Relaxed crystal structures

LiIn(IO3)4 (P-1), relaxed in HSE06+D3:
{"group": "P-1", "cell": {"a": 4.808, "b": 6.457, "c": 8.517, "alpha": 85.2, "beta": 90.12, "gamma": 89.14}, "sites": [["Li", "1a", 0, 0, 0], ["In", "1c", 0, 0.5, 0], ["I", "2i", 0.0087, 0.8054, 0.6592], ["I", "2i", 0.4934, 0.7185, 0.2626], ["O", "2i", 0.1396, 0.7693, 0.8632], ["O", "2i", 0.2006, 0.0414, 0.6067], ["O", "2i", 0.2393, 0.6259, 0.5743], ["O", "2i", 0.2561, 0.2711, 0.8959], ["O", "2i", 0.2797, 0.5121, 0.1933], ["O", "2i", 0.2833, 0.9352, 0.1894]]}

LaBi2O4I (P4/mmm), relaxed in HSE06+D3:
{"group": "P4/mmm", "cell": {"a": 3.955, "c": 9.477}, "sites": [["La", "1a", 0, 0, 0], ["Bi", "2h", 0.5, 0.5, 0.2676], ["O", "4i", 0, 0.5, 0.1577], ["I", "1b", 0, 0, 0.5]]}

Ba2ScO3I (P4/nmm), relaxed in HSE06+D3:
{"group": "P4/nmm", "origin": 2, "cell": {"a": 4.181, "c": 16.258}, "sites": [["Ba", "2c", 0.25, 0.25, 0.9136], ["Ba", "2c", 0.25, 0.25, 0.686], ["Sc", "2c", 0.25, 0.25, 0.1914], ["O", "2c", 0.25, 0.25, 0.0716], ["O", "4f", 0.75, 0.25, 0.21], ["I", "2c", 0.25, 0.25, 0.4169]]}

Pb3LaO4I (Cmcm), relaxed in HSE06+D3:
{"group": "Cmcm", "cell": {"a": 5.751, "b": 22.515, "c": 5.75}, "sites": [["La", "4c", 0, 0.3457, 0.25], ["Pb", "4c", 0, 0.1548, 0.25], ["Pb", "4c", 0, 0.9468, 0.25], ["Pb", "4c", 0, 0.5533, 0.25], ["O", "16h", 0.2486, 0.3969, 0.0013], ["I", "4c", 0, 0.75, 0.25]]}

Pb3BiO4I (Cmcm), relaxed in HSE06+D3:
{"group": "Cmcm", "cell": {"a": 5.649, "b": 22.964, "c": 5.65}, "sites": [["Bi", "4c", 0, 0.3482, 0.25], ["Pb", "4c", 0, 0.1611, 0.25], ["Pb", "4c", 0, 0.9456, 0.25], ["Pb", "4c", 0, 0.5543, 0.25], ["O", "16h", 0.2425, 0.3956, 0.0077], ["I", "4c", 0, 0.75, 0.25]]}

Pb4O3IF (P42/mnm), relaxed in r2SCAN+rVV10:
{"group": "P4_2/mnm", "cell": {"a": 5.78, "c": 23.249}, "sites": [["Pb", "8j", 0.2592, 0.2592, 0.0918], ["Pb", "8j", 0.2341, 0.2341, 0.3037], ["F", "4e", 0, 0, 0.1507], ["O", "4e", 0, 0, 0.3537], ["O", "8h", 0, 0.5, 0.1488], ["I", "4g", 0.2536, 0.7464, 0]]}

Pb2LaO3I (Pmma), relaxed in r2SCAN+rVV10:
{"group": "Pmma", "cell": {"a": 5.84, "b": 5.826, "c": 18.119}, "sites": [["La", "2e", 0.25, 0, 0.0639], ["La", "2f", 0.25, 0.5, 0.6924], ["Pb", "2f", 0.25, 0.5, 0.9367], ["Pb", "2e", 0.25, 0, 0.307], ["Pb", "2e", 0.25, 0, 0.5674], ["Pb", "2f", 0.25, 0.5, 0.4324], ["I", "2e", 0.25, 0, 0.8143], ["I", "2f", 0.25, 0.5, 0.1856], ["O", "4g", 0, 0.2434, 0], ["O", "8l", 0.9982, 0.2518, 0.3709]]}

Pb2LaO3I (Pmma), relaxed in HSE06+D3:
{"group": "Pmma", "cell": {"a": 5.785, "b": 5.771, "c": 17.776}, "sites": [["La", "2e", 0.25, 0, 0.0647], ["La", "2f", 0.25, 0.5, 0.694], ["Pb", "2f", 0.25, 0.5, 0.9355], ["Pb", "2e", 0.25, 0, 0.3051], ["Pb", "2e", 0.25, 0, 0.567], ["Pb", "2f", 0.25, 0.5, 0.4328], ["I", "2e", 0.25, 0, 0.8148], ["I", "2f", 0.25, 0.5, 0.1852], ["O", "4g", 0, 0.2442, 0], ["O", "8l", 0.9985, 0.2515, 0.3703]]}

LaSn2O3I (Pmma), relaxed in r2SCAN+rVV10:
{"group": "Pmma", "cell": {"a": 5.646, "b": 5.639, "c": 18.056}, "sites": [["La", "2e", 0.25, 0, 0.07], ["La", "2f", 0.25, 0.5, 0.6966], ["Sn", "2f", 0.25, 0.5, 0.9412], ["Sn", "2e", 0.25, 0, 0.3139], ["Sn", "2e", 0.25, 0, 0.5675], ["Sn", "2f", 0.25, 0.5, 0.4323], ["I", "2e", 0.25, 0, 0.8137], ["I", "2f", 0.25, 0.5, 0.187], ["O", "4g", 0, 0.2543, 0], ["O", "8l", 0.0035, 0.2468, 0.3731]]}

Pb2LaO3I (P4/nmm), relaxed in HSE06+D3:
{"group": "P4/nmm", "origin": 2, "cell": {"a": 4.05, "c": 18.109}, "sites": [["La", "2c", 0.25, 0.25, 0.0668], ["I", "2c", 0.25, 0.25, 0.8316], ["Pb", "2c", 0.25, 0.25, 0.307], ["Pb", "2c", 0.25, 0.25, 0.5679], ["O", "2a", 0.75, 0.25, 0], ["O", "4f", 0.75, 0.25, 0.3694]]}

Pb2LaO3I (P21/m), relaxed in HSE06+D3:
{"group": "P2_1/m", "cell": {"a": 8.273, "b": 4.051, "c": 17.847, "beta": 89.91}, "sites": [["La", "2e", 0.1291, 0.25, 0.0626], ["Pb", "2e", 0.6186, 0.25, 0.066], ["La", "2e", 0.1247, 0.25, 0.3103], ["Pb", "2e", 0.6268, 0.25, 0.3036], ["Pb", "2e", 0.384, 0.75, 0.4328], ["Pb", "2e", 0.8664, 0.75, 0.4343], ["I", "2e", 0.3558, 0.75, 0.1863], ["I", "2e", 0.8979, 0.75, 0.186], ["O", "2e", 0.375, 0.25, 0.0026], ["O", "2e", 0.8803, 0.25, -0.0009], ["O", "2e", 0.3766, 0.25, 0.3698], ["O", "2e", 0.8743, 0.25, 0.3707], ["O", "2e", 0.1255, 0.75, 0.3721], ["O", "2e", 0.6257, 0.75, 0.3723]]}
